Relaxed structures: P4132 Mo3Al2C(100) on Im-3m Ta(100)

1 cell of Mo3Al2C(100) on 4 of Ta(100), with [001] along [001]; the film is strained by −3.8% and −3.8% in the plane and +4.8% along its normal. The learned potential PET-MAD placed the film on the substrate, for up to three pairs of terminations. DFT then relaxed up to 6 Å on each side of the interface, with the rest of the substrate held and the rest of the film rigid, and the same atoms of each slab alone.

The interface (14 Al, 7 C, 21 Mo and 28 Ta atoms), relaxed in r2SCAN+rVV10:
70
Lattice="6.588 0 0 0 6.588 0 0 0 36" pbc="T T F"
Ta 3.288 3.293 6.538
Ta 6.582 3.293 6.538
Ta 3.288 6.587 6.538
Ta 6.582 6.587 6.538
Ta 1.643 1.644 7.978
Ta 4.937 1.644 7.978
Ta 1.643 4.938 7.978
Ta 4.937 4.938 7.978
Ta 3.292 3.292 9.644
Ta 6.586 3.292 9.644
Ta 3.292 6.586 9.644
Ta 6.586 6.586 9.644
Ta 1.647 1.647 11.322
Ta 4.941 1.647 11.322
Ta 1.647 4.941 11.322
Ta 4.941 4.941 11.322
Ta 3.296 0.004 12.951
Ta 3.3 3.305 12.957
Ta 6.584 3.281 12.955
Ta 6.559 6.584 12.965
Ta 1.659 1.713 14.569
Ta 4.913 1.71 14.59
Ta 1.65 4.892 14.572
Ta 4.917 4.867 14.613
Ta 0.015 6.561 16.014
Ta 3.18 0.001 16.211
Ta 0.206 3.131 16.493
Ta 3.187 3.413 16.482
C 1.7 5.048 16.98
Al 5.133 4.804 17.589
Mo 4.793 1.425 17.703
Al 2.125 1.658 18.381
Mo 0.465 6.293 18.424
Mo 3.171 5.772 18.805
Mo 1.288 3.988 19.077
C 5.11 0.161 19.227
Al 3.905 3.279 19.534
Mo 6.319 1.929 19.887
Mo 5.71 5.327 20.584
Al 1.557 0.089 20.709
Mo 4.028 0.875 20.966
C 0.336 3.702 20.982
Al 3.193 4.878 21.48
Mo 1.937 2.539 21.654
Mo 5.272 3.093 22.29
Al 6.466 0.725 22.447
C 3.635 1.901 22.836
Mo 0.754 4.771 22.851
Al 4.805 5.633 23.317
Mo 2.424 0.29 23.435
Mo 3.038 3.599 24.095
Al 0.664 2.344 24.213
Mo 4.712 1.496 24.66
C 1.862 5.221 24.68
Al 5.565 4.012 25.078
Mo 0.225 6.403 25.192
Mo 3.544 5.784 25.863
Al 2.264 1.572 26.021
C 5.197 0.369 26.436
Mo 1.401 4.12 26.486
Mo 6.336 2.057 26.932
Al 3.915 3.319 26.878
Mo 5.785 5.245 27.614
Al 1.533 6.531 27.892
Mo 4.025 0.882 28.059
C 0.354 3.669 28.347
Mo 1.976 2.546 28.684
Al 3.408 4.941 28.856
Mo 5.204 2.956 29.195
Al 6.271 0.627 29.542

The strained slab of P4132 Mo3Al2C(100) alone (14 Al, 7 C and 21 Mo atoms), relaxed in r2SCAN+rVV10:
42
Lattice="6.588 0 0 0 6.588 0 0 0 25.6" pbc="T T F"
C 1.815 5.083 6.825
Mo 4.586 1.586 7.037
Al 5.811 3.942 7.047
Mo 0.402 6.345 7.326
Mo 3.386 5.877 7.786
Al 2.119 1.731 7.875
C 5.23 0.272 8.382
Mo 1.424 4.207 8.673
Al 3.937 3.347 8.873
Mo 6.315 2.01 9.028
Mo 5.726 5.366 9.71
Al 1.549 0.073 9.788
Mo 4.052 0.889 10.136
C 0.239 3.62 10.298
Al 3.207 4.947 10.682
Mo 1.962 2.514 10.867
Mo 5.185 3.11 11.479
Al 6.472 0.737 11.598
C 3.634 1.86 12.033
Mo 0.769 4.804 11.978
Al 4.799 5.634 12.501
Mo 2.418 0.291 12.619
Mo 3.032 3.6 13.279
Al 0.659 2.345 13.397
Mo 4.706 1.497 13.844
C 1.856 5.223 13.864
Al 5.559 4.013 14.263
Mo 0.219 6.404 14.376
Mo 3.538 5.785 15.047
Al 2.258 1.573 15.205
C 5.192 0.37 15.62
Mo 1.395 4.122 15.67
Mo 6.33 2.058 16.116
Al 3.909 3.32 16.062
Mo 5.779 5.247 16.798
Al 1.527 6.532 17.076
Mo 4.019 0.883 17.243
C 0.349 3.671 17.531
Mo 1.971 2.547 17.869
Al 3.402 4.942 18.04
Mo 5.198 2.957 18.379
Al 6.266 0.628 18.726

The interface (14 Al, 7 C, 21 Mo and 28 Ta atoms), relaxed in r2SCAN+rVV10:
70
Lattice="6.588 0 0 0 6.588 0 0 0 36" pbc="T T F"
Ta 3.288 3.293 6.575
Ta 6.582 3.293 6.575
Ta 3.288 6.587 6.575
Ta 6.582 6.587 6.575
Ta 1.643 1.644 8.015
Ta 4.937 1.644 8.015
Ta 1.643 4.938 8.015
Ta 4.937 4.938 8.015
Ta 3.292 3.292 9.681
Ta 6.586 3.292 9.681
Ta 3.292 6.586 9.681
Ta 6.586 6.586 9.681
Ta 1.647 1.647 11.359
Ta 4.941 1.647 11.359
Ta 1.647 4.941 11.359
Ta 4.941 4.941 11.359
Ta 3.284 3.305 12.999
Ta 6.58 3.29 12.999
Ta 0.003 6.566 13.01
Ta 3.305 6.582 12.996
Ta 1.62 1.602 14.628
Ta 4.947 1.603 14.621
Ta 4.963 4.943 14.66
Ta 1.636 4.964 14.658
Ta 3.169 3.197 16.132
Ta 6.585 3.159 16.309
Ta 0.091 0.025 16.357
Ta 3.329 0.17 16.515
Al 4.927 4.866 17.359
Mo 1.895 4.901 17.861
Mo 1.608 1.733 18.037
Al 3.932 2.973 18.728
C 2.683 0.191 18.774
Al 5.731 1.129 18.876
Mo 6.479 3.869 19.164
Mo 4.117 5.608 19.636
Mo 1.161 6.194 20.198
Al 2.25 3.76 20.398
Mo 3.163 1.278 20.689
C 5.951 5.147 20.668
Al 0.495 2.034 21.06
Mo 4.75 3.498 21.397
Mo 5.364 0.012 22.021
Al 2.979 5.434 22.138
Mo 0.488 4.516 22.446
C 4.219 1.712 22.481
Al 1.305 0.526 22.945
Mo 2.595 2.886 23.124
Mo 5.849 2.31 23.781
Al 4.606 4.692 23.895
Mo 3.769 0.635 24.332
C 0.873 3.488 24.334
Al 6.286 6.356 24.755
Mo 2.079 5.092 24.862
Mo 1.458 1.827 25.518
Al 3.877 3.074 25.668
C 2.619 0.14 26.043
Mo 6.406 3.903 26.171
Al 5.594 1.411 26.555
Mo 4.298 5.59 26.669
Mo 0.996 6.204 27.295
Al 2.277 3.811 27.48
Mo 3.15 1.301 27.706
C 5.874 5.064 27.89
Al 0.674 1.998 28.451
Mo 4.799 3.282 28.55
Mo 5.297 0.163 29.037
Mo 0.486 4.475 29.319
Al 2.882 5.632 29.281
C 4.16 1.685 29.526

The strained slab of P4132 Mo3Al2C(100) alone (14 Al, 7 C and 21 Mo atoms), relaxed in r2SCAN+rVV10:
42
Lattice="6.588 0 0 0 6.588 0 0 0 25.6" pbc="T T F"
Al 6.069 5.971 6.806
Mo 1.869 5.051 7.193
Al 3.939 3.265 7.505
Mo 1.513 1.817 7.724
C 2.696 0.194 7.911
Mo 6.496 3.814 8.358
Al 5.533 1.334 8.463
Mo 4.167 5.619 8.8
Mo 1.145 6.131 9.403
Al 2.321 3.731 9.523
Mo 3.157 1.266 9.786
C 5.947 5.077 9.874
Al 0.568 2.05 10.368
Mo 4.758 3.368 10.531
Mo 5.386 0.02 11.192
Al 3.005 5.393 11.309
Mo 0.491 4.486 11.645
C 4.173 1.649 11.689
Al 1.32 0.462 12.18
Mo 2.56 2.847 12.282
Mo 5.84 2.262 12.986
Al 4.596 4.644 13.101
Mo 3.76 0.587 13.538
C 0.864 3.44 13.54
Al 6.277 6.307 13.96
Mo 2.069 5.044 14.067
Mo 1.449 1.779 14.723
Al 3.867 3.026 14.874
C 2.61 0.091 15.249
Mo 6.397 3.854 15.376
Al 5.584 1.363 15.76
Mo 4.289 5.542 15.874
Mo 0.987 6.156 16.501
Al 2.268 3.763 16.685
Mo 3.141 1.252 16.912
C 5.865 5.016 17.095
Al 0.665 1.949 17.656
Mo 4.79 3.234 17.756
Mo 5.287 0.115 18.243
Mo 0.477 4.426 18.524
Al 2.873 5.583 18.487
C 4.151 1.636 18.731

The interface (14 Al, 7 C, 21 Mo and 28 Ta atoms), relaxed in r2SCAN+rVV10:
70
Lattice="6.588 0 0 0 6.588 0 0 0 36" pbc="T T F"
Ta 3.288 3.293 6.579
Ta 6.582 3.293 6.579
Ta 3.288 6.587 6.579
Ta 6.582 6.587 6.579
Ta 1.643 1.644 8.019
Ta 4.937 1.644 8.019
Ta 1.643 4.938 8.019
Ta 4.937 4.938 8.019
Ta 3.292 3.292 9.686
Ta 6.586 3.292 9.686
Ta 3.292 6.586 9.686
Ta 6.586 6.586 9.686
Ta 1.647 1.647 11.364
Ta 4.941 1.647 11.364
Ta 1.647 4.941 11.364
Ta 4.941 4.941 11.364
Ta 0.004 3.309 12.992
Ta 3.29 3.285 12.993
Ta 3.285 6.571 12.995
Ta 6.586 6.582 13
Ta 4.914 1.585 14.601
Ta 4.891 4.989 14.619
Ta 1.701 1.579 14.66
Ta 1.661 4.981 14.679
Ta 0.003 3.259 15.997
Ta 3.291 3.16 16.322
Ta 6.586 0.201 16.52
Ta 3.164 6.573 16.644
Al 5.021 4.801 17.321
Mo 1.599 2.112 17.867
C 3.599 1.345 18.216
Mo 0.829 4.744 18.258
Al 5.545 2.491 18.363
Mo 5.021 6.549 19.075
Al 3.274 4.472 19.181
Mo 1.976 0.28 19.545
C 0.241 5.816 20.038
Mo 3.827 2.056 20.29
Al 1.304 2.967 20.477
Mo 5.586 4.24 20.638
Mo 6.163 0.835 21.37
Al 3.728 6.099 21.392
C 5.047 2.559 21.906
Mo 1.206 5.384 21.959
Al 2.095 1.309 22.32
Mo 3.343 3.702 22.474
Mo 0.051 3.115 23.152
Al 5.382 5.497 23.238
Mo 4.545 1.432 23.708
C 1.701 4.278 23.721
Al 0.49 0.579 24.152
Mo 2.878 5.91 24.249
Mo 2.264 2.616 24.918
Al 4.653 3.867 25.044
C 3.422 0.954 25.479
Mo 0.597 4.723 25.516
Al 6.325 2.206 25.917
Mo 5.092 6.391 26.031
Mo 1.742 0.42 26.655
Al 3.069 4.623 26.834
Mo 3.855 2.038 27.247
C 0.037 5.88 27.323
Al 1.362 2.907 27.696
Mo 5.593 4.114 27.843
Mo 6.14 1.111 28.426
Mo 1.344 5.329 28.729
Al 3.945 6.142 28.784
C 4.932 2.544 29.109
Mo 3.304 3.571 29.393
Al 2.027 1.211 29.497

The strained slab of P4132 Mo3Al2C(100) alone (14 Al, 7 C and 21 Mo atoms), relaxed in r2SCAN+rVV10:
42
Lattice="6.588 0 0 0 6.588 0 0 0 25.6" pbc="T T F"
Al 4.765 3.912 6.902
Mo 2.353 2.625 7.084
C 3.383 1 7.37
Al 6.39 1.952 7.717
Mo 0.646 4.548 7.778
Mo 4.79 6.376 8.081
Mo 1.82 0.272 8.617
Al 3.057 4.534 8.762
C 0.031 5.901 9.15
Mo 3.906 2.048 9.204
Al 1.335 2.813 9.652
Mo 5.535 4.138 9.77
Mo 6.144 0.797 10.489
Al 3.733 6.149 10.567
C 4.979 2.483 11.005
Mo 1.216 5.275 10.956
Al 2.074 1.238 11.448
Mo 3.318 3.64 11.55
Mo 0.023 3.062 12.24
Al 5.377 5.427 12.356
Mo 4.509 1.371 12.798
C 1.664 4.217 12.811
Al 0.453 0.518 13.243
Mo 2.841 5.85 13.339
Mo 2.227 2.556 14.009
Al 4.616 3.806 14.134
C 3.386 0.894 14.569
Mo 0.56 4.663 14.606
Al 6.289 2.146 15.007
Mo 5.055 6.33 15.121
Mo 1.706 0.36 15.745
Al 3.032 4.563 15.924
Mo 3.818 1.977 16.337
C 0 5.82 16.413
Al 1.326 2.847 16.786
Mo 5.557 4.053 16.933
Mo 6.103 1.05 17.516
Mo 1.307 5.269 17.819
Al 3.909 6.081 17.874
C 4.895 2.483 18.199
Mo 3.267 3.511 18.483
Al 1.991 1.151 18.587
